Relaxed structures: BiNb on amorphous ZrO2

The learned potential PET-MAD made the oxide and the electrode by melting and quenching. DFT then relaxed the atoms toward forces of 0.1 eV/Å.

A periodic stack of oxide and electrode (Bi23Nb22O84Zr42), relaxed in r2SCAN:
171
Lattice="10.5 0 0 0 10.5 0 0 0 27.5979" pbc="T T T"
Zr 6.21 8.297 0.128
Zr 7.509 1.659 0.387
Zr 3.664 10.366 0.414
Zr 3.322 3.222 0.549
O 10.428 5.146 0.654
O 6.932 3.631 0.938
O 6.677 10.308 0.869
O 1.431 2.496 1.13
O 5.507 6.491 1.103
Zr 9.468 6.752 1.097
O 9.318 2.6 1.309
O 4.471 8.758 1.344
O 1.857 10.157 1.367
O 7.713 8.091 1.625
O 4.269 1.479 1.721
O 1.922 7.396 1.729
O 3.668 4.667 1.917
O 9.967 10.437 1.896
Zr 3.784 7.018 2.285
O 8.352 5.54 2.443
Zr 8.013 9.846 2.503
O 7.37 1.493 2.562
Zr 0.422 1.774 2.686
Zr 7.873 3.561 2.801
O 9.916 7.655 3.034
Zr 1.188 8.842 2.958
Zr 5.391 1.134 3.537
O 3.136 8.52 3.694
O 6.3 9.849 3.711
O 2.122 2.789 3.781
O 9.692 3.001 3.807
O 5.774 3.261 3.754
Zr 3.698 4.225 3.908
O 1.055 0.278 3.997
O 4.816 6.117 4.022
O 2.277 5.687 4.07
Zr 8.583 6.522 4.216
O 8.83 10.03 4.418
O 3.788 0.584 4.732
O 7.816 4.528 4.708
O 7.234 7.588 5.227
O 1.012 8.405 5.262
O 6.442 1.298 5.478
O 9.953 5.865 5.467
Zr 2.357 1.893 5.58
Zr 3.197 9.226 5.601
O 3.964 3.188 5.682
Zr 1.511 6.188 5.739
Zr 7.132 9.854 5.719
Zr 9.795 3.654 5.776
Zr 5.327 6.836 5.802
Zr 10.427 10.223 5.828
Zr 6.447 3.416 5.896
O 0.224 1.801 5.996
O 5.2 8.943 6.173
O 1.24 4.278 6.342
O 3.279 7.157 6.307
O 1.994 0.027 6.576
O 5.798 5.16 6.67
O 8.2 3.187 6.833
O 8.812 9.807 6.891
Bi 6.768 0.087 9.069
Bi 3.807 0.252 9.324
Bi 6.799 2.961 10.121
Bi 0.866 9.469 10.204
Bi 3.639 3.089 10.443
Bi 0.621 2.161 10.564
Bi 8.637 0.395 11.614
Bi 9.337 4.468 11.815
Nb 5.571 0.863 11.977
Nb 2.7 0.502 12.114
Bi 6.363 8.432 12.128
Bi 2.85 7.945 12.197
Bi 6.023 5.294 12.693
Bi 9.397 7.406 13.114
Nb 7.499 2.672 13.249
Nb 0.335 9.908 13.193
Nb 4.457 2.923 13.353
Nb 10.289 2.093 13.606
Bi 1.583 4.576 13.913
Nb 4.478 9.809 13.943
Nb 7.857 10.181 14.341
Nb 2.342 1.512 14.514
Nb 6.973 7.255 14.919
Nb 2.05 8.858 14.965
Nb 5.673 1.534 15.164
Nb 9.072 5.053 15.166
Nb 6.281 4.462 15.419
Bi 3.97 6.617 15.4
Nb 9.908 8.229 15.835
Bi 8.405 2.167 16.005
Nb 0.117 0.317 16.116
Nb 3.658 3.766 16.075
Nb 0.909 2.956 16.373
Nb 1.031 6.138 16.494
Nb 3.259 0.495 16.692
Bi 6.058 9.406 16.842
Nb 8.091 6.745 17.17
Bi 2.027 8.697 17.899
Bi 5.4 2.286 18.057
Bi 5.645 5.352 18.222
Bi 9.531 4.451 18.276
Bi 9.047 9.456 18.43
Bi 2.407 4.539 18.605
Bi 1.294 1.362 18.774
Nb 0.04 7.043 19.072
O 1.393 6.761 20.61
O 9.259 6.561 20.98
O 4.673 3.516 21.087
O 3.358 9.197 21.106
O 7.951 2.148 21.213
O 0.937 3.457 21.23
O 7.163 8.66 21.26
O 9.648 0.104 21.583
Zr 0.208 5.282 21.617
Zr 7.452 0.031 21.664
O 5.618 0.824 21.748
Zr 9.914 2.199 21.783
Zr 2.85 7.46 21.86
Zr 6.356 3.334 22.047
O 2.724 1.769 22.167
Zr 3.097 3.715 22.317
Zr 3.817 0.163 22.384
O 4.167 6.098 22.414
Zr 7.852 7.118 22.353
O 9.356 4.018 22.638
O 6.865 5.23 22.568
O 1.698 5.362 22.975
O 1.422 8.183 23.091
Zr 0.051 9.77 23.197
O 9.167 8.353 23.366
O 4.843 3.765 23.591
O 10.02 1.466 23.694
O 6.32 7.683 23.715
O 4.046 8.872 23.71
O 7.419 10.438 23.716
O 7.215 2.593 23.919
O 1.944 10.407 23.909
Zr 5.296 6.031 24.201
O 4.525 0.928 24.328
O 8.624 6.222 24.296
O 2.456 3.301 24.37
Zr 8.494 4.243 24.528
Zr 5.823 9.478 24.749
O 3.32 6.517 24.985
Zr 2.406 8.396 24.966
Zr 2.266 1.462 25.139
Zr 1.695 5.216 25.123
Zr 8.579 0.977 25.169
Zr 5.411 2.621 25.23
O 10.02 9.775 25.226
O 6.586 4.629 25.315
O 10.359 4.437 25.41
O 0.799 7.124 25.404
Zr 9.15 7.768 25.518
O 7.422 8.867 25.975
O 6.61 1.247 26.123
O 8.65 2.858 26.225
O 5.599 6.846 26.174
O 0.685 1.542 26.338
O 4.824 9.454 26.488
O 2.17 9.752 26.485
O 3.586 1.607 26.712
O 4.82 3.838 26.849
O 2.046 4.158 26.859
O 8.922 0.489 27.144
O 8.129 6.411 27.118
Zr 0.007 3.42 27.309
Zr 6.329 5.255 27.325
Zr 0.284 10.184 27.442
O 10.051 8.308 27.457

A periodic stack of oxide and electrode (Bi23Nb22O84Zr42), relaxed in r2SCAN:
171
Lattice="10.5 0 0 0 10.5 0 0 0 27.1019" pbc="T T T"
Zr 6.603 6.371 0.074
Zr 8.38 9.347 0.052
O 4.757 10.238 0.236
O 3.853 3.165 0.292
O 9.107 4.269 0.303
Zr 1.51 5.586 0.287
Zr 3.966 8.376 0.29
O 0.558 0.754 0.427
Zr 7.787 2.602 0.37
Zr 1.905 2.292 0.727
O 8.377 0.703 0.913
O 4.775 6.504 0.918
O 6.715 8.502 0.916
O 5.915 1.822 0.982
O 6.673 4.386 1.128
O 2.28 7.384 1.253
O 8.097 6.549 1.489
O 1.744 4.138 1.694
O 0.118 6.123 1.75
Zr 4.962 3.682 1.886
O 9.336 9.069 1.921
O 3.258 1.142 1.958
Zr 5.17 0.301 2.294
Zr 9.898 0.686 2.276
Zr 9.005 4.894 2.273
O 4.265 8.87 2.34
O 8.703 2.678 2.438
Zr 0.619 7.886 2.627
O 0.939 2.008 2.794
Zr 7.593 8.062 2.861
O 0.985 9.883 2.993
O 3.756 4.884 3.07
Zr 4.062 6.946 3.07
O 6.109 6.674 3.219
O 5.306 2.335 3.321
O 6.861 10.078 3.262
Zr 2.31 0.751 3.743
O 9.477 7.342 3.85
Zr 1.781 4.105 3.877
O 10.226 4.254 3.897
O 2.105 7.373 3.933
O 7.631 4.629 4.03
O 4.205 0.139 4.408
O 9.309 0.764 4.362
O 2.866 2.583 4.571
Zr 8.643 2.9 4.583
O 7.315 8.165 4.917
O 4.432 6.93 5.098
Zr 6.372 5.944 5.18
Zr 7.237 10.259 5.307
O 6.954 1.836 5.372
Zr 4.888 2.572 5.373
O 2.113 5.047 5.566
O 1.689 0.244 5.712
O 5.399 4.369 5.883
Zr 2.427 6.969 5.932
Zr 9.141 7.558 5.89
Zr 10.338 0.645 6.229
O 9.832 2.508 6.183
O 0.534 7.45 6.293
O 8.958 9.627 6.391
Zr 3.934 10.137 6.411
O 7.907 6.15 6.473
O 5.868 9.793 6.591
O 4.211 1.536 6.928
O 3.103 8.493 7.11
Bi 7.582 0.567 9.067
Bi 8.417 4.782 9.406
Bi 10.405 7.577 9.481
Bi 0.006 1.513 9.559
Bi 5.836 2.931 10.016
Bi 3.83 5.783 10.392
Bi 7.037 7.643 10.369
Bi 3.99 8.873 10.608
Nb 1.36 9.831 10.906
Nb 9.188 9.665 11.276
Nb 8.494 2.545 11.366
Nb 6.415 10.47 11.697
Bi 3.579 1.469 11.796
Bi 0.916 4.3 11.899
Nb 6.612 5.143 11.969
Nb 9.19 6.176 11.955
Nb 1.402 7.379 11.966
Nb 0.66 1.415 12.662
Nb 3.881 4.288 12.949
Nb 4.998 7.288 12.883
Nb 6.091 2.526 13.28
Nb 8.249 0.678 13.536
Nb 7.539 8.004 13.463
Nb 2.558 9.533 13.453
Nb 10.358 9.079 13.666
Nb 9.16 3.53 13.759
Bi 5.435 10.003 14.45
Nb 7.064 5.183 14.554
Bi 2.844 6.675 14.628
Nb 1.639 3.921 14.809
Bi 9.854 6.418 14.787
Nb 3.1 1.431 14.862
Nb 0.13 1.244 15.206
Bi 4.653 3.801 15.719
Nb 7.463 2.214 15.848
Bi 5.734 7.274 16.115
Bi 8.528 9.654 16.176
Nb 9.793 4.003 16.338
Bi 1.773 9.438 16.273
Bi 5.182 1.023 17.42
Bi 1.844 2.251 17.61
Bi 1.879 5.334 17.608
Bi 7.125 4.596 17.672
Bi 9.334 1.627 18.092
Bi 9.581 6.374 18.18
O 7.557 2.792 20.274
O 4.886 3.589 20.301
O 6.923 0.01 20.549
O 5.063 7.111 20.517
Zr 5.83 1.847 20.642
O 2.647 5.207 20.722
O 7.646 8.196 20.917
O 9.206 5.523 21.201
O 0.841 7.351 21.17
Zr 4.549 5.275 21.267
Zr 5.617 8.809 21.305
O 0.092 3.356 21.404
O 4.473 0.212 21.472
O 0.217 10.363 21.488
Zr 0.921 5.362 21.571
Zr 8.541 3.594 21.726
Zr 8.589 9.967 21.661
O 6.723 5.013 22.237
Zr 1.474 8.86 22.196
O 8.931 1.544 22.335
Zr 7.959 6.713 22.276
O 5.772 2.284 22.63
O 3.406 8.247 22.626
Zr 0.606 1.669 22.689
O 2.504 2.655 22.745
O 6.188 7.858 23.033
O 9.175 8.343 22.976
Zr 3.93 1.21 23.168
O 7.308 10.24 23.21
O 2.075 0.205 23.44
O 4.285 5.152 23.361
O 1.727 5.671 23.395
O 8.092 3.434 23.814
O 9.039 5.843 23.934
O 0.42 3.347 24.019
Zr 5.976 4.012 24.098
O 1.139 8.182 24.059
O 10.207 0.632 24.35
Zr 8.172 1.379 24.342
Zr 3.097 7.276 24.422
Zr 2.428 4.03 24.453
O 4.874 0.131 24.621
O 4.195 2.878 24.674
Zr 6.291 9.081 24.678
Zr 9.787 7.53 24.801
Zr 9.648 4.238 25.311
O 6.583 5.216 25.537
O 6.532 2.403 25.586
O 4.932 7.769 25.579
Zr 1.199 10.335 25.599
O 7.802 7.813 25.7
O 7.45 10.431 25.714
O 2.87 5.759 25.766
O 9.08 2.335 25.925
O 2.59 8.78 25.928
O 0.045 6.063 26.008
O 2.617 1.223 26.086
O 10.181 8.991 26.238
Zr 4.752 1.54 26.318
O 1.298 3.742 26.292

A periodic stack of oxide and electrode (Bi23Nb22O84Zr42), relaxed in r2SCAN:
171
Lattice="10.5 0 0 0 10.5 0 0 0 27.5233" pbc="T T T"
O 4.755 2.398 0.061
Zr 9.08 8.922 0.325
Zr 7.248 5.586 0.371
O 5.087 8.859 0.423
Zr 3.8 7.258 0.461
O 2.797 0.337 0.563
O 8.714 2.211 0.734
Zr 10.085 3.898 0.668
O 1.352 2.581 0.82
Zr 6.648 2.171 1.067
O 7.6 7.58 1.148
O 2.171 8.236 1.112
O 5.377 6.176 1.19
O 0.206 10.37 1.191
O 1.041 5.004 1.418
O 5.583 0.564 1.634
O 10.061 7.739 1.635
O 6.522 4.104 1.776
O 8.715 5.173 1.883
O 8.127 9.978 1.855
O 3.496 3.777 1.963
Zr 6.197 9.183 2.221
Zr 1.212 6.757 2.329
Zr 2.227 9.989 2.365
Zr 9.459 0.991 2.592
O 3.312 6.547 2.679
O 10.036 3.033 2.785
Zr 4.798 5.014 2.837
Zr 1.863 2.792 2.863
O 7.549 1.885 3.055
Zr 8.589 7.092 3.076
O 4.044 9.231 3.135
O 3.299 1.278 3.203
O 0.936 0.863 3.441
Zr 7.989 3.862 3.439
O 6.56 7.709 3.578
O 10.442 6.385 3.798
O 1.603 8.434 3.848
O 5.847 3.79 4.074
O 6.376 10.264 4.137
O 1.95 4.13 4.274
O 7.974 5.609 4.413
O 9.266 0.702 4.613
Zr 3.533 7.494 4.641
Zr 4.306 0.296 4.711
O 8.868 8.26 4.712
O 4.541 5.73 4.846
Zr 7.376 1.216 5.257
O 8.072 3.248 5.474
Zr 0.281 7.628 5.489
Zr 0.676 0.658 5.619
Zr 6.885 8.555 5.579
O 4.746 8.767 5.642
O 2.624 0.293 5.683
O 5.322 1.816 5.688
O 2.095 6.697 5.812
Zr 4.993 3.888 5.975
Zr 1.397 4.386 6.149
O 0.629 2.554 6.326
Zr 8.148 5.197 6.427
O 10.151 5.683 6.354
O 0.302 9.382 6.406
O 7.393 10.235 6.539
O 7.198 6.9 6.633
O 3.234 4.008 6.799
O 6.334 4.311 7.428
Bi 8.851 5.848 9.342
Bi 1.784 6.18 9.334
Bi 4.669 1.313 9.358
Nb 6.058 3.902 9.454
Bi 8.658 2.317 9.564
Bi 1.458 1.508 10.063
Nb 3.341 3.773 10.511
Bi 5.06 6.252 10.706
Nb 0.288 4.147 10.845
Bi 8.111 10.326 11.207
Nb 7.874 4.509 11.606
Nb 6.299 2.032 11.666
Bi 10.235 7.317 11.856
Nb 3.612 1.172 12.228
Nb 2.318 5.868 12.232
Bi 3.199 8.832 12.164
Nb 9.301 2.096 12.685
Nb 1.601 3.014 12.876
Nb 4.584 4.016 12.945
Nb 10.003 4.973 13.637
Bi 1.008 0.221 13.744
Bi 6.965 6.109 13.767
Nb 4.346 7.143 14.241
Bi 5.458 1.339 14.344
Nb 7.56 3.258 14.304
Nb 1.58 7.546 14.434
Nb 2.404 4.857 14.909
Nb 3.462 9.757 15.083
Nb 2.859 2.165 15.237
Bi 9.244 7.797 15.245
Bi 8.717 0.71 15.363
Nb 0.077 3.077 15.574
Nb 5.237 4.528 15.65
Nb 8.311 5.155 16.314
Bi 5.77 8.809 16.515
Nb 3.779 6.619 16.623
Nb 0.448 5.837 16.7
Bi 1.673 8.449 17.344
Bi 7.094 2.642 17.409
Bi 0.856 1.045 17.51
Bi 4.019 0.851 17.757
Bi 2.771 4.058 17.79
Bi 5.956 5.505 18.34
Bi 9.935 3.732 18.541
Bi 8.868 7.01 18.494
O 8.071 5.329 20.837
O 4.505 9.213 20.755
O 2.086 7.576 20.906
O 2.942 2.243 20.951
O 0.047 9.769 21.042
O 4.035 5.509 21.222
Zr 3.575 0.41 21.349
O 0.711 4.56 21.326
O 6.024 7.354 21.392
Zr 2.602 4.09 21.49
O 7.786 0.122 21.718
Zr 6.268 5.352 21.731
O 5.865 3.361 21.764
Zr 3.836 7.46 21.808
O 8.811 2.606 21.931
Zr 6.291 9.258 22.02
Zr 9.377 4.66 22.147
Zr 0.697 8.199 22.138
Zr 9.84 0.66 22.278
O 5.277 0.649 22.352
Zr 6.963 1.962 22.561
O 2.479 9.868 22.632
O 10.033 6.66 23.048
O 0.757 1.836 23.123
O 7.471 5.138 23.372
O 4.799 8.602 23.387
O 2.576 4.18 23.484
O 10.383 9.521 23.534
O 2.388 7.39 23.573
O 4.967 5.909 23.738
O 7.319 8.618 23.753
O 8.543 0.864 24.134
O 9.763 4.161 24.163
O 6.814 2.658 24.456
Zr 1.044 3.171 24.51
Zr 3.016 9.209 24.515
Zr 8.887 9.42 24.839
Zr 6.201 4.56 24.928
Zr 3.228 5.762 24.915
Zr 9.991 6.031 25.115
Zr 5.935 8.182 25.25
O 1.25 5.263 25.418
O 4.713 10.004 25.453
O 4.333 4.165 25.598
O 1.729 10.088 25.687
O 3.855 7.6 25.81
Zr 8.225 1.98 25.91
O 2.289 2.329 25.949
O 9.828 7.917 25.964
O 6.528 6.328 26.052
O 10.264 2.619 26.243
O 7.438 8.945 26.325
O 9.474 0.109 26.478
O 7.144 3.78 26.728
O 6.765 1.022 26.847
O 9.234 5.32 26.891
Zr 0.961 0.882 26.984
O 3.077 5.586 27.146
Zr 4.676 0.345 27.281
Zr 3.185 3.547 27.364
